Relaxed crystal structures

Na4CrO4 (P-1), relaxed in r2SCAN:
{"group": "P-1", "cell": {"a": 5.669, "b": 5.669, "c": 8.576, "alpha": 81.07, "beta": 71.37, "gamma": 68.25}, "sites": [["Na", "2i", 0.0204, 0.2661, 0.4334], ["Na", "2i", 0.1042, 0.7338, 0.181], ["Na", "2i", 0.259, 0.246, 0.0136], ["Na", "2i", 0.4485, 0.2409, 0.6027], ["Cr", "2i", 0.344, 0.7202, 0.7562], ["O", "2i", 0.138, 0.5294, 0.8034], ["O", "2i", 0.2046, 0.9726, 0.6228], ["O", "2i", 0.3373, 0.4726, 0.3612], ["O", "2i", 0.3497, 0.8479, 0.9286]]}
